Relaxed surfaces of TlPaO3 (Pm-3m)

Miller indices refer to the conventional cell with roughly a = 4.4 Å. A slab's termination, or an adsorbate's site, needn't be the most stable one. Unless it was free, the lattice is the bulk crystal's, which may come from another functional.

A (310) slab (48 O, 16 Pa and 16 Tl atoms), relaxed in r2SCAN:
80
Lattice="8.7549 0 0 0 13.8428 0 0 0 26.5742" pbc="T T F"
O 2.189 4.449 7.828
O 4.575 2.678 8.247
O 8.557 2.678 8.247
O 2.189 11.282 8.191
Tl 0.345 9.557 8.284
Tl 4.032 9.557 8.284
Pa 2.189 2.679 8.456
Pa 6.566 2.58 8.565
O 2.189 0.723 8.917
O 6.566 0.553 9.04
O 2.189 8.081 9.186
Tl 0.177 5.96 9.423
Tl 4.201 5.96 9.423
O 6.566 7.327 9.399
Pa 2.189 12.418 9.831
O 4.457 12.379 9.867
O 8.675 12.379 9.867
Pa 6.566 12.399 9.956
O 6.566 10.351 10.241
O 6.566 3.507 10.413
O 2.189 3.235 10.545
O 2.189 10.512 10.919
Pa 6.566 8.266 11.139
O 0.031 8.275 11.18
O 4.347 8.275 11.18
Tl 0.053 1.313 11.331
Tl 4.324 1.313 11.331
Pa 2.189 8.344 11.283
O 2.189 6.117 11.643
O 2.189 13.361 11.789
O 6.566 13.101 11.985
O 6.566 6.195 12.149
Pa 2.189 4.156 12.514
O 4.379 4.085 12.612
Pa 6.566 4.148 12.575
O 8.754 4.085 12.612
Tl 0.064 11.049 12.64
Tl 4.314 11.049 12.64
O 6.566 9.129 13.137
O 6.566 2.068 13.221
O 2.189 2.085 13.353
O 2.189 8.866 13.437
Tl 4.441 6.947 13.934
Tl 8.691 6.947 13.934
Pa 2.189 0.005 13.999
O 0.001 0.067 13.962
O 4.376 0.067 13.962
Pa 6.566 13.839 14.06
O 2.189 11.801 14.426
O 2.189 4.895 14.589
O 6.566 4.634 14.785
O 6.566 11.878 14.931
Tl 4.431 2.84 15.243
Tl 8.702 2.84 15.243
Pa 6.566 9.652 15.291
Pa 2.189 9.73 15.435
O 4.408 9.72 15.394
O 8.724 9.72 15.394
O 6.566 7.483 15.655
O 6.566 0.918 16.029
O 2.189 0.646 16.161
O 2.189 7.644 16.333
Pa 2.189 5.596 16.619
O 0.08 5.616 16.707
O 4.298 5.616 16.707
Pa 6.566 5.577 16.743
O 2.189 10.668 17.175
Tl 4.554 12.036 17.151
Tl 8.578 12.036 17.151
O 6.566 9.915 17.388
O 2.189 3.6 17.535
O 6.566 3.43 17.657
Pa 2.189 1.573 18.009
Pa 6.566 1.474 18.118
O 0.197 1.474 18.327
O 4.18 1.474 18.327
Tl 4.723 8.439 18.29
Tl 8.41 8.439 18.29
O 6.566 6.714 18.383
O 6.566 13.546 18.747
